Relaxed structures: Fm-3m ZrB12(111) on P63/mmc Ti2AlC(0001)

1 cell of ZrB12(111) on 3 of Ti2AlC(0001), with [1-10] along [1-100]; the film is strained by +1.2% and +1.2% in the plane and −0.1% along its normal. The learned potential PET-MAD placed the film on the substrate, for up to three pairs of terminations. DFT then relaxed up to 6 Å on each side of the interface, with the rest of the substrate held and the rest of the film rigid, and the same atoms of each slab alone.

The interface (6 Al, 36 B, 6 C, 12 Ti and 3 Zr atoms), relaxed in r2SCAN+rVV10:
63
Lattice="0 5.2862 0 -4.578 -2.6431 0 0 0 38.4" pbc="T T F"
Al -4.572 -0.883 7.057
Al -3.046 1.76 7.057
Al -1.52 4.403 7.057
Ti -4.577 0.881 9.29
Ti -1.525 0.881 9.29
Ti -3.051 3.524 9.29
C -3.051 -0.001 10.453
C -4.577 2.642 10.453
C -1.525 2.642 10.453
Ti -4.577 -0.881 11.599
Ti -3.051 1.762 11.599
Ti -1.525 4.405 11.599
Al -3.052 -1.762 13.848
Al -1.526 0.881 13.848
Al 0 3.524 13.848
Ti -4.576 -0.883 16.118
Ti -1.531 -0.882 16.117
Ti -3.051 1.765 16.118
C -3.049 0.007 17.211
C -0.01 0.002 17.209
C -1.526 2.638 17.21
Ti -3.052 -1.762 18.443
Ti -0.002 3.526 18.424
Ti -1.528 0.882 18.49
B -4.556 -0.885 20.075
B -3.062 -0.017 20.108
B -3.062 1.788 20.076
B -4.557 2.646 20.105
B -1.538 2.661 20.103
B -1.545 4.388 20.08
B -4.072 -0.03 21.604
B -4.053 1.776 21.605
B -1.046 3.529 21.605
Zr -1.523 0.884 22.075
B -3.584 -0.882 22.972
B -3.563 2.616 22.968
B -2.026 3.531 22.973
B -3.056 0.026 24.412
B -3.052 1.726 24.412
B -0.032 1.773 24.413
B -1.502 2.625 24.414
B -1.501 4.418 24.413
B -0.029 5.265 24.414
B -4.088 -1.766 25.862
B -2.539 -0.872 25.86
B -2.539 2.625 25.86
Zr -0.005 3.521 26.546
B -2.045 -0.017 27.219
B -0.498 0.876 27.22
B -2.045 1.77 27.219
B -4.556 -0.874 28.668
B -3.08 -0.02 28.669
B -3.079 1.775 28.668
B -4.556 2.626 28.669
B -1.533 2.668 28.669
B -1.534 4.374 28.669
B -1.024 0.007 30.128
B -2.539 0.878 30.128
B -1.025 1.752 30.128
Zr -3.054 -1.758 30.566
B -0.464 4.321 31.342
B -3.654 0.874 31.352
B -0.465 2.716 31.351

The strained slab of Fm-3m ZrB12(111) alone (36 B and 3 Zr atoms), relaxed in r2SCAN+rVV10:
39
Lattice="0 5.2862 0 -4.578 -2.6431 0 0 0 25.6" pbc="T T F"
B -3.214 2.051 7.109
B -1.727 2.912 7.111
B -1.686 -0.618 7.409
B -0.183 0.253 7.429
B -3.122 0.371 7.397
B -0.315 1.998 7.422
B -4.008 1.722 8.666
B -1.023 3.442 8.654
B -4.061 -0.025 8.81
Zr -1.586 0.975 9.497
B -3.551 -0.907 10.135
B -3.553 2.598 10.084
B -2.006 3.487 10.086
B -3.05 0.025 11.553
B -3.046 1.724 11.553
B -0.026 1.772 11.553
B -1.495 2.624 11.555
B -1.495 4.417 11.554
B -0.022 5.264 11.555
B -4.082 -1.767 13.003
B -2.533 -0.873 13.001
B -2.533 2.624 13.001
Zr -4.577 0.876 13.687
B -2.039 -0.018 14.36
B -0.492 0.875 14.361
B -2.038 1.769 14.36
B -4.55 -0.875 15.809
B -3.074 -0.022 15.81
B -3.072 1.773 15.809
B -4.55 2.625 15.81
B -1.527 2.667 15.81
B -1.528 4.373 15.81
B -1.018 0.006 17.269
B -2.532 0.877 17.269
B -1.019 1.751 17.269
Zr -3.048 -1.759 17.707
B -3.648 0.873 18.493
B -0.459 2.715 18.491
B -0.458 4.32 18.483
